Relaxed surfaces of Sb3Te2S2 (C2/m)

Miller indices refer to the conventional cell with roughly a = 14.3 Å, b = 4.4 Å, c = 7.3 Å, beta = 107.4°. A slab's termination, or an adsorbate's site, needn't be the most stable one. Unless it was free, the lattice is the bulk crystal's, which may come from another functional.

A (001) slab (4 S, 6 Sb and 4 Te atoms), relaxed in r2SCAN+rVV10:
14
Lattice="4.4134 0 0 2.2067 7.0727 0 0 0 25.3569" pbc="T T F"
S 4.562 3.301 6.977
Sb 1.967 4.845 7.594
Te 2.336 0.119 8.161
Sb 4.404 1.999 9.152
Te 2.192 3.992 10.298
Sb 4.606 6.187 11.095
S 4.22 0.67 11.781
S 4.606 5.129 13.576
Sb 6.428 6.685 14.262
Te 2.222 1.807 15.058
Sb 4.423 3.8 16.205
Te 2.077 5.68 17.196
Sb 2.446 0.954 17.763
S 4.264 2.498 18.38

A (10-1) slab (8 S, 12 Sb and 8 Te atoms), relaxed in r2SCAN+rVV10:
28
Lattice="4.4134 0 0 0 13.8799 0 0 0 28.1353" pbc="T T F"
Te 0 5.281 7.181
S 2.207 8.576 7.71
Sb 0 2.898 8.859
Sb 2.207 6.357 8.857
Sb 0 9.604 8.972
S 2.207 3.594 10.001
Te 2.207 11.368 10.486
Te 0 7.527 10.908
S 0 0.926 11.133
Sb 2.207 1.945 12.275
Sb 0 12.534 12.39
Sb 2.207 9.147 12.523
S 0 10.132 13.809
Te 0 3.694 13.888
Te 2.207 13.541 14.248
S 2.207 7.102 14.326
Sb 0 8.088 15.612
Sb 2.207 4.701 15.745
Sb 0 1.41 15.86
S 2.207 2.429 17.003
Te 2.207 9.708 17.227
Te 0 5.867 17.649
S 0 13.641 18.134
Sb 2.207 7.631 19.164
Sb 2.207 0.457 19.276
Sb 0 10.878 19.279
S 0 8.659 20.425
Te 2.207 11.954 20.955

A (20-1) slab (6 S, 9 Sb and 6 Te atoms), relaxed in r2SCAN+rVV10 with the first 9 atoms held:
21
Lattice="4.4134 0 0 2.2067 8.3623 0 0 0 29.7587" pbc="T T F"
Te 2.207 0.23 11.461
Te 4.413 4.117 12.719
Sb 4.413 1.216 13.535
S 2.207 7.031 14.679
Sb 2.207 4.347 14.879
S 2.207 1.663 15.08
Sb 4.413 7.478 16.223
Te 4.413 4.577 17.04
Te 4.413 0.102 18.298
Te 4.413 8.215 7.189
Sb 4.413 5.391 7.691
S 2.207 5.511 9.033
S 4.413 2.595 9.06
Sb 4.413 0.031 9.227
Sb 2.207 3.056 10.548
Sb 2.207 5.638 19.21
Sb 2.207 0.301 20.532
S 2.207 3.183 20.725
S 4.413 6.099 20.699
Sb 4.413 3.303 22.067
Te 4.413 0.479 22.57

A (10-1) slab (24 S, 36 Sb and 24 Te atoms), relaxed in r2SCAN+rVV10:
84
Lattice="13.2401 0 0 0 13.8799 0 0 0 28.1353" pbc="T T F"
Te 8.451 4.923 6.709
Te 12.71 5.056 6.739
Te 4.195 5.133 6.894
S 10.593 8.552 7.256
S 1.812 8.276 7.44
S 6.8 8.828 7.372
Sb 12.014 2.775 8.179
Sb 9.099 2.737 8.34
Sb 10.668 6.387 8.36
Sb 6.444 6.081 8.56
Sb 2.217 6.154 8.602
Sb 4.885 9.728 8.622
Sb 8.827 9.509 8.788
Sb 4.609 2.688 9.143
Sb 0.398 9.295 9.16
S 10.644 3.815 9.988
S 2.491 3.496 10.133
S 6.286 4.132 10.204
Te 4.284 7.542 10.362
Te 6.697 11.39 10.465
Te 11.141 11.428 10.479
Te 12.688 7.028 10.582
Te 8.592 7.324 10.603
Te 2.645 11.823 10.581
S 0.109 0.877 10.924
S 5.13 0.913 10.915
S 9.148 0.858 11.042
Sb 2.062 9.28 11.614
Sb 2.072 1.951 12.07
Sb 11.155 8.996 12.194
Sb 8.965 12.533 12.23
Sb 0.026 12.642 12.335
Sb 10.963 2.017 12.357
Sb 6.52 9.112 12.386
Sb 6.718 2.06 12.468
Sb 4.573 12.423 12.647
S 13.209 9.922 13.31
Te 0.342 3.672 13.642
Te 9.061 3.927 13.699
S 8.433 10.087 13.695
S 4.617 10.213 13.745
Te 4.545 3.527 13.902
S 6.563 7.071 14.233
S 11.467 7.103 14.304
Te 11.194 13.65 14.253
S 2.17 7.109 14.43
Te 7.009 13.762 14.414
Te 2.393 13.328 14.515
Sb 8.507 8.164 15.425
Sb 11.133 4.942 15.61
Sb 0.117 8.206 15.623
Sb 2.253 4.8 15.712
Sb 6.633 4.594 15.771
Sb 4.295 8.028 15.795
Sb 0.117 1.311 15.881
Sb 4.192 1.301 15.934
Sb 8.809 1.539 16.08
S 2.339 2.403 17.116
Te 6.73 9.71 17.075
S 11.646 2.601 17.185
S 6.871 2.587 17.261
Te 10.86 9.861 17.334
Te 4.526 5.779 17.565
Te 9.116 5.796 17.563
Te 0.031 6.037 17.568
Te 2.449 9.589 17.607
S 13.01 13.368 17.744
S 9.177 13.797 17.987
S 4.337 13.191 18.178
Sb 11.064 7.546 18.904
Sb 11.296 0.714 18.971
Sb 8.973 11.084 19.345
Sb 6.704 8.187 19.45
Sb 0.068 10.962 19.484
Sb 2.099 7.718 19.739
Sb 2.694 0.332 19.763
Sb 4.7 10.303 20.03
Sb 5.571 0.354 20.056
S 8.762 8.971 20.581
S 0.024 8.737 20.669
Te 11.097 12.01 20.981
Te 2.015 12.025 21.332
S 3.644 8.608 21.465
Te 6.326 12.014 21.607

A (20-1) slab (24 S, 36 Sb and 24 Te atoms), relaxed in r2SCAN+rVV10 with the first 36 atoms held:
84
Lattice="8.6485 0 0 -4.5043 17.0692 0 0 0 29.7587" pbc="T T F"
Te -0.341 2.192 11.461
Te -1.467 6.46 11.461
Te -2.593 10.727 11.461
Te -3.719 14.994 11.461
Te 3.981 1.051 12.719
Te 2.855 5.318 12.719
Te 1.729 9.585 12.719
Te 0.603 13.852 12.719
Sb 1.176 0.31 13.535
Sb 0.05 4.578 13.535
Sb -1.077 8.845 13.535
Sb -2.203 13.112 13.535
S 6.235 3.928 14.679
S 5.109 8.195 14.679
S 3.983 12.462 14.679
S 2.857 16.729 14.679
Sb 3.64 3.243 14.879
Sb 2.514 7.51 14.879
Sb 1.388 11.777 14.879
Sb 0.262 16.045 14.879
S 1.045 2.558 15.08
S -0.081 6.825 15.08
S -1.207 11.093 15.08
S -2.333 15.36 15.08
Sb 7.231 1.908 16.223
Sb 6.105 6.175 16.223
Sb 4.978 10.443 16.223
Sb 3.852 14.71 16.223
Te 4.425 1.168 17.04
Te 3.299 5.435 17.04
Te 2.173 9.702 17.04
Te 1.047 13.97 17.04
Te 0.099 0.026 18.298
Te -1.027 4.293 18.298
Te -2.153 8.561 18.298
Te -3.279 12.828 18.298
Te -3.795 15.224 6.839
Te 7.447 2.123 7.048
Te 5.743 10.719 7.143
Te 6.885 6.482 7.179
Sb 2.073 14.883 7.349
Sb 4.111 5.823 7.722
Sb 3.041 9.854 7.657
Sb 5.403 0.423 7.879
S 2.358 1.949 8.098
Sb 0.988 0.048 8.919
S -0.899 13.552 8.88
S 1.363 5.062 9.027
S 0.268 9.25 9.002
Sb 7.342 4.147 9.119
S 3.695 7.869 9.16
Sb -3.245 12.753 9.176
Sb -2.127 8.545 9.278
S 2.693 11.581 9.278
S 4.735 4.313 9.499
S 1.953 15.933 9.529
Sb 2.332 3.05 10.327
Sb -1.216 15.644 10.29
Sb 0.34 11.261 10.524
Sb 1.291 6.993 10.704
Sb 1.485 16.562 19.055
Sb 2.435 12.294 19.235
Sb 4.949 3.436 19.432
Sb 3.991 7.911 19.469
S 0.823 7.622 20.229
S 2.545 2.173 20.259
S 0.083 11.973 20.48
Sb -3.746 15.009 20.48
Sb -0.062 2.338 20.64
Sb -2.627 10.802 20.583
S -0.919 15.685 20.599
S 5.917 1.423 20.731
Sb 6.292 6.437 20.84
S 2.508 14.305 20.756
S 3.674 10.003 20.879
S 4.922 4.537 21.66
Sb 1.877 6.063 21.88
Sb 3.169 0.663 22.037
Sb -0.265 13.701 22.101
Sb 0.703 8.672 22.409
Te 0.395 0.003 22.58
Te -2.967 12.835 22.616
Te -0.166 4.362 22.71
Te -2.078 8.331 22.92
